Relaxed structures from a DFT study of Rh(CH2CHCH2)3 adsorbed on Rh(111)

They can include metastable forms and reference structures, such as a clean host or a free molecule. Learned potentials proposed many of the starting structures, and made any amorphous part.

A slab (C9H15Rh101), relaxed in rev-vdW-DF2 with the first 50 atoms held:
125
Lattice="13.4753 0 0 -6.7377 11.67 0 0 0 27.5" pbc="T T F"
Rh 0 1.556 6
Rh 2.695 1.556 6
Rh 5.39 1.556 6
Rh 8.085 1.556 6
Rh 10.78 1.556 6
Rh -1.347 3.89 6
Rh 1.348 3.89 6
Rh 4.043 3.89 6
Rh 6.738 3.89 6
Rh 9.433 3.89 6
Rh -2.695 6.224 6
Rh 0 6.224 6
Rh 2.695 6.224 6
Rh 5.39 6.224 6
Rh 8.085 6.224 6
Rh -4.043 8.558 6
Rh -1.347 8.558 6
Rh 1.348 8.558 6
Rh 4.043 8.558 6
Rh 6.738 8.558 6
Rh -5.39 10.892 6
Rh -2.695 10.892 6
Rh 0 10.892 6
Rh 2.695 10.892 6
Rh 5.39 10.892 6
Rh 1.348 0.778 8.2
Rh 4.043 0.778 8.2
Rh 6.738 0.778 8.2
Rh 9.433 0.778 8.2
Rh 12.128 0.778 8.2
Rh 0 3.112 8.2
Rh 2.695 3.112 8.2
Rh 5.39 3.112 8.2
Rh 8.085 3.112 8.2
Rh 10.78 3.112 8.2
Rh -1.347 5.446 8.2
Rh 1.348 5.446 8.2
Rh 4.043 5.446 8.2
Rh 6.738 5.446 8.2
Rh 9.433 5.446 8.2
Rh -2.695 7.78 8.2
Rh 0 7.78 8.2
Rh 2.695 7.78 8.2
Rh 5.39 7.78 8.2
Rh 8.085 7.78 8.2
Rh -4.043 10.114 8.2
Rh -1.347 10.114 8.2
Rh 1.348 10.114 8.2
Rh 4.043 10.114 8.2
Rh 6.738 10.114 8.2
Rh 2.694 0.001 10.36
Rh 5.391 0.002 10.356
Rh 8.086 0.005 10.362
Rh 10.781 0.007 10.364
Rh 13.472 0.002 10.358
Rh 1.343 2.334 10.361
Rh 4.046 2.334 10.36
Rh 6.755 2.325 10.388
Rh 9.433 2.323 10.389
Rh 12.116 2.327 10.38
Rh -0.002 4.665 10.361
Rh 2.694 4.668 10.36
Rh 5.391 4.666 10.361
Rh 8.087 4.662 10.359
Rh 10.779 4.663 10.357
Rh -4.043 7.001 10.36
Rh -1.348 7.001 10.359
Rh 1.347 7.003 10.358
Rh 4.042 7.003 10.36
Rh 6.737 7.002 10.36
Rh -5.391 9.336 10.362
Rh -2.696 9.336 10.361
Rh 0.001 9.336 10.356
Rh 5.389 9.339 10.36
Rh 2.696 9.351 10.373
Rh 0.013 1.554 12.529
Rh 2.695 1.556 12.531
Rh 5.369 1.551 12.527
Rh -1.339 3.905 12.53
Rh 1.351 3.891 12.532
Rh 4.041 3.89 12.531
Rh 6.729 3.909 12.527
Rh 9.437 3.929 12.524
Rh -2.691 6.23 12.531
Rh 0.004 6.224 12.532
Rh 2.696 6.22 12.532
Rh 5.388 6.224 12.531
Rh 8.084 6.229 12.532
Rh 1.343 8.543 12.532
Rh 4.048 8.548 12.534
Rh -4.042 8.557 12.53
Rh -1.348 8.553 12.531
Rh 6.739 8.555 12.532
Rh -5.387 10.889 12.53
Rh -2.7 10.889 12.533
Rh -0.026 10.872 12.518
Rh 2.691 10.851 12.523
Rh 5.407 10.88 12.522
Rh 8.065 1.569 12.627
Rh 10.806 1.572 12.626
H 2.533 11.423 14.562
C 9.281 0.857 14.717
C 10.58 1.495 14.747
H 7.063 1.035 14.871
C 8.029 1.551 14.867
H 11.414 0.868 15.086
H 10.603 2.519 15.136
H 8.033 2.607 15.141
H 0.48 10.424 15.168
H 2.692 9.545 15.884
C 0.744 10.406 16.237
C 1.993 9.908 16.644
H 5.82 0.001 16.843
Rh 8.584 0.45 16.905
C -0.037 11.125 17.19
H 8.804 3.281 17.438
H 10.344 2.278 17.657
H 2.151 9.538 17.658
C 9.259 2.349 17.777
H -0.072 10.795 18.232
C 8.608 1.542 18.731
H 10.235 0.097 18.94
C 9.15 0.243 18.956
H 7.621 1.812 19.112
H 1.862 11.207 19.582

A slab (C9H15Rh101), relaxed in rev-vdW-DF2 with the first 50 atoms held:
125
Lattice="13.4753 0 0 -6.7377 11.67 0 0 0 27.5" pbc="T T F"
Rh 0 1.556 6
Rh 2.695 1.556 6
Rh 5.39 1.556 6
Rh 8.085 1.556 6
Rh 10.78 1.556 6
Rh -1.347 3.89 6
Rh 1.348 3.89 6
Rh 4.043 3.89 6
Rh 6.738 3.89 6
Rh 9.433 3.89 6
Rh -2.695 6.224 6
Rh 0 6.224 6
Rh 2.695 6.224 6
Rh 5.39 6.224 6
Rh 8.085 6.224 6
Rh -4.043 8.558 6
Rh -1.347 8.558 6
Rh 1.348 8.558 6
Rh 4.043 8.558 6
Rh 6.738 8.558 6
Rh -5.39 10.892 6
Rh -2.695 10.892 6
Rh 0 10.892 6
Rh 2.695 10.892 6
Rh 5.39 10.892 6
Rh 1.348 0.778 8.2
Rh 4.043 0.778 8.2
Rh 6.738 0.778 8.2
Rh 9.433 0.778 8.2
Rh 12.128 0.778 8.2
Rh 0 3.112 8.2
Rh 2.695 3.112 8.2
Rh 5.39 3.112 8.2
Rh 8.085 3.112 8.2
Rh 10.78 3.112 8.2
Rh -1.347 5.446 8.2
Rh 1.348 5.446 8.2
Rh 4.043 5.446 8.2
Rh 6.738 5.446 8.2
Rh 9.433 5.446 8.2
Rh -2.695 7.78 8.2
Rh 0 7.78 8.2
Rh 2.695 7.78 8.2
Rh 5.39 7.78 8.2
Rh 8.085 7.78 8.2
Rh -4.043 10.114 8.2
Rh -1.347 10.114 8.2
Rh 1.348 10.114 8.2
Rh 4.043 10.114 8.2
Rh 6.738 10.114 8.2
Rh 2.695 0.001 10.36
Rh 5.394 0.002 10.354
Rh 8.087 0.005 10.38
Rh 13.472 0 10.36
Rh 1.348 2.335 10.359
Rh 4.046 2.334 10.36
Rh 6.751 2.327 10.381
Rh 9.42 2.327 10.38
Rh 12.122 2.33 10.36
Rh 0 4.669 10.359
Rh 2.695 4.67 10.36
Rh 5.392 4.665 10.362
Rh 8.085 4.665 10.358
Rh 10.779 4.665 10.358
Rh -4.043 7.001 10.361
Rh -1.347 7.002 10.359
Rh 1.35 7.005 10.358
Rh 4.042 7.005 10.361
Rh 6.737 7.003 10.36
Rh -5.391 9.336 10.362
Rh -2.695 9.336 10.359
Rh 0.003 9.337 10.353
Rh 2.695 9.346 10.377
Rh 5.387 9.338 10.359
Rh 4.032 11.666 10.372
Rh 0.01 1.558 12.531
Rh 2.696 1.556 12.531
Rh 5.369 1.554 12.519
Rh 10.821 1.582 12.511
Rh -1.337 3.898 12.531
Rh 1.352 3.891 12.531
Rh 4.043 3.891 12.532
Rh 6.738 3.908 12.524
Rh 9.441 3.916 12.528
Rh -2.691 6.226 12.531
Rh 0.003 6.223 12.531
Rh 2.698 6.221 12.533
Rh 5.391 6.223 12.531
Rh 8.088 6.229 12.532
Rh 1.34 8.542 12.528
Rh -4.041 8.557 12.53
Rh -1.35 8.552 12.532
Rh 4.05 8.55 12.528
Rh 6.742 8.556 12.531
Rh -5.387 10.892 12.531
Rh -2.699 10.889 12.531
Rh -0.031 10.866 12.51
Rh 5.408 10.887 12.526
Rh 2.698 10.879 12.605
Rh 8.089 1.564 12.705
C 8.929 1.016 14.747
C 2.55 11.268 14.734
H 6.683 1.008 14.831
C 7.608 1.586 14.887
H 9.766 1.705 14.922
H 1.772 10.503 14.875
H 3.552 11.017 15.094
H 7.511 2.632 15.188
H 0.045 9.778 15.693
H -1.281 11.029 15.96
C -0.362 10.568 16.332
Rh 8.138 0.228 16.799
H 10.937 0.924 17.113
H 9.236 2.745 17.057
H 1.754 9.39 17.597
C 9.103 1.891 17.727
C -0.054 10.616 17.701
C 10.054 0.856 17.752
C 1.248 10.21 18.116
H 7.039 2.392 18.209
C 7.84 1.664 18.357
H -0.718 11.133 18.397
H 10.139 0.193 18.612
H 1.536 10.344 19.161
H 7.804 1.122 19.306

A slab (C9H15Rh101), relaxed in rev-vdW-DF2 with the first 50 atoms held:
125
Lattice="13.4753 0 0 -6.7377 11.67 0 0 0 27.5" pbc="T T F"
Rh 0 1.556 6
Rh 2.695 1.556 6
Rh 5.39 1.556 6
Rh 8.085 1.556 6
Rh 10.78 1.556 6
Rh -1.347 3.89 6
Rh 1.348 3.89 6
Rh 4.043 3.89 6
Rh 6.738 3.89 6
Rh 9.433 3.89 6
Rh -2.695 6.224 6
Rh 0 6.224 6
Rh 2.695 6.224 6
Rh 5.39 6.224 6
Rh 8.085 6.224 6
Rh -4.043 8.558 6
Rh -1.347 8.558 6
Rh 1.348 8.558 6
Rh 4.043 8.558 6
Rh 6.738 8.558 6
Rh -5.39 10.892 6
Rh -2.695 10.892 6
Rh 0 10.892 6
Rh 2.695 10.892 6
Rh 5.39 10.892 6
Rh 1.348 0.778 8.2
Rh 4.043 0.778 8.2
Rh 6.738 0.778 8.2
Rh 9.433 0.778 8.2
Rh 12.128 0.778 8.2
Rh 0 3.112 8.2
Rh 2.695 3.112 8.2
Rh 5.39 3.112 8.2
Rh 8.085 3.112 8.2
Rh 10.78 3.112 8.2
Rh -1.347 5.446 8.2
Rh 1.348 5.446 8.2
Rh 4.043 5.446 8.2
Rh 6.738 5.446 8.2
Rh 9.433 5.446 8.2
Rh -2.695 7.78 8.2
Rh 0 7.78 8.2
Rh 2.695 7.78 8.2
Rh 5.39 7.78 8.2
Rh 8.085 7.78 8.2
Rh -4.043 10.114 8.2
Rh -1.347 10.114 8.2
Rh 1.348 10.114 8.2
Rh 4.043 10.114 8.2
Rh 6.738 10.114 8.2
Rh 0 0.002 10.36
Rh 10.78 0.001 10.358
Rh -1.346 2.338 10.36
Rh 1.346 2.338 10.362
Rh 4.041 2.335 10.36
Rh 6.737 2.333 10.36
Rh 9.433 2.334 10.359
Rh -2.692 4.671 10.356
Rh -0.001 4.679 10.376
Rh 2.691 4.67 10.359
Rh 5.389 4.669 10.362
Rh 8.085 4.669 10.36
Rh -4.037 7.004 10.358
Rh -1.338 7.006 10.39
Rh 1.339 6.997 10.368
Rh 4.038 7.001 10.361
Rh 6.737 7.003 10.36
Rh -5.386 9.336 10.361
Rh -2.675 9.324 10.392
Rh -0.005 9.33 10.366
Rh 2.685 9.328 10.369
Rh 5.389 9.337 10.359
Rh -4.041 11.667 10.36
Rh -1.349 11.667 10.355
Rh 1.348 11.668 10.355
Rh 0.001 1.554 12.532
Rh 2.694 1.557 12.532
Rh 5.39 1.562 12.534
Rh 8.089 1.558 12.53
Rh 10.782 1.554 12.531
Rh -1.354 3.878 12.529
Rh 1.353 3.885 12.529
Rh 4.046 3.889 12.53
Rh 6.738 3.89 12.53
Rh 9.429 3.882 12.53
Rh -2.727 6.197 12.521
Rh 2.711 6.217 12.526
Rh 5.392 6.224 12.532
Rh 8.079 6.222 12.532
Rh -4.068 8.556 12.525
Rh 1.383 8.584 12.518
Rh 4.052 8.56 12.533
Rh 6.736 8.56 12.531
Rh -5.392 10.894 12.531
Rh -2.702 10.917 12.526
Rh 0.003 10.924 12.517
Rh 2.706 10.903 12.531
Rh 5.394 10.894 12.531
Rh -0.001 6.203 12.627
Rh -1.366 8.562 12.667
H 0.596 8.594 14.648
C -0.112 6.53 14.711
C -0.317 7.972 14.712
C -1.606 8.602 14.855
H -1.757 9.691 14.853
H 0.611 10.739 14.982
H -0.953 5.938 15.095
H 0.859 6.203 15.106
H -2.469 7.979 15.106
H 5.327 0.075 16.009
C 0.508 10.764 16.08
H 2.157 9.392 16.428
C -0.634 11.336 16.663
Rh -0.587 9.114 16.908
C 1.379 9.995 16.907
H -1.211 6.364 17.398
H 6.112 0.034 17.69
C -1.43 7.338 17.835
H -2.491 7.606 17.899
H 1.6 10.319 17.927
C -0.5 7.963 18.693
H 0.469 7.505 18.907
C -0.758 9.325 19.022
H -1.788 9.659 19.184
H 0.001 9.898 19.561

A slab (C9H15Rh101), relaxed in rev-vdW-DF2 with the first 50 atoms held:
125
Lattice="13.4753 0 0 -6.7377 11.67 0 0 0 27.5" pbc="T T F"
Rh 0 1.556 6
Rh 2.695 1.556 6
Rh 5.39 1.556 6
Rh 8.085 1.556 6
Rh 10.78 1.556 6
Rh -1.347 3.89 6
Rh 1.348 3.89 6
Rh 4.043 3.89 6
Rh 6.738 3.89 6
Rh 9.433 3.89 6
Rh -2.695 6.224 6
Rh 0 6.224 6
Rh 2.695 6.224 6
Rh 5.39 6.224 6
Rh 8.085 6.224 6
Rh -4.043 8.558 6
Rh -1.347 8.558 6
Rh 1.348 8.558 6
Rh 4.043 8.558 6
Rh 6.738 8.558 6
Rh -5.39 10.892 6
Rh -2.695 10.892 6
Rh 0 10.892 6
Rh 2.695 10.892 6
Rh 5.39 10.892 6
Rh 1.348 0.778 8.2
Rh 4.043 0.778 8.2
Rh 6.738 0.778 8.2
Rh 9.433 0.778 8.2
Rh 12.128 0.778 8.2
Rh 0 3.112 8.2
Rh 2.695 3.112 8.2
Rh 5.39 3.112 8.2
Rh 8.085 3.112 8.2
Rh 10.78 3.112 8.2
Rh -1.347 5.446 8.2
Rh 1.348 5.446 8.2
Rh 4.043 5.446 8.2
Rh 6.738 5.446 8.2
Rh 9.433 5.446 8.2
Rh -2.695 7.78 8.2
Rh 0 7.78 8.2
Rh 2.695 7.78 8.2
Rh 5.39 7.78 8.2
Rh 8.085 7.78 8.2
Rh -4.043 10.114 8.2
Rh -1.347 10.114 8.2
Rh 1.348 10.114 8.2
Rh 4.043 10.114 8.2
Rh 6.738 10.114 8.2
Rh 0 0 10.36
Rh 2.695 -0.001 10.359
Rh 5.391 0 10.359
Rh 8.086 -0.001 10.358
Rh -1.349 2.336 10.358
Rh 1.348 2.334 10.361
Rh 4.044 2.335 10.362
Rh 6.74 2.338 10.359
Rh 9.433 2.341 10.36
Rh -2.696 4.682 10.379
Rh -0.003 4.669 10.358
Rh 2.696 4.668 10.36
Rh 5.394 4.67 10.359
Rh 8.087 4.68 10.372
Rh -4.038 6.997 10.38
Rh -1.359 6.995 10.382
Rh 1.345 7.001 10.361
Rh 4.046 7.002 10.362
Rh 6.747 6.997 10.376
Rh -2.696 9.332 10.354
Rh -0.002 9.333 10.359
Rh 2.696 9.335 10.36
Rh 5.392 9.333 10.36
Rh 8.085 9.333 10.354
Rh 4.043 11.669 10.36
Rh 8.086 1.545 12.531
Rh 10.787 1.544 12.531
Rh 0.004 1.553 12.531
Rh 2.699 1.555 12.53
Rh 5.394 1.553 12.531
Rh 9.434 3.842 12.511
Rh -1.327 3.872 12.524
Rh 1.355 3.886 12.531
Rh 4.044 3.887 12.531
Rh 6.728 3.875 12.529
Rh 0.02 6.217 12.523
Rh 2.699 6.223 12.531
Rh 5.384 6.22 12.529
Rh -4.043 8.599 12.511
Rh -1.333 8.579 12.521
Rh 1.354 8.558 12.532
Rh 4.044 8.557 12.532
Rh 6.733 8.57 12.526
Rh -5.388 10.897 12.532
Rh -2.69 10.898 12.532
Rh 0.005 10.891 12.531
Rh 2.698 10.888 12.531
Rh 5.392 10.89 12.532
Rh 8.078 6.226 12.609
Rh -2.683 6.218 12.701
C 9.903 5.764 14.746
C 8.498 6.168 14.738
H -2.452 7.711 14.831
H 10.079 4.694 14.914
C -2.414 6.621 14.883
H 8.229 7.225 14.881
H 7.777 5.428 15.098
H -1.459 6.179 15.174
H -5.005 9.059 15.753
H -3.255 9.579 16.003
C -4.108 9.008 16.378
Rh -3.832 6.811 16.81
H -2.2 4.597 17.013
H 8.849 4.034 17.093
C 9.241 4.823 17.738
C -2.864 5.13 17.7
H 7.307 7.747 17.655
C -4.202 8.698 17.745
H -1.39 6.658 18.186
C 8.277 7.768 18.161
C -2.419 6.327 18.342
H -3.411 9.005 18.434
H 8.635 5.068 18.611
H 8.264 7.436 19.202
H -2.858 6.615 19.302
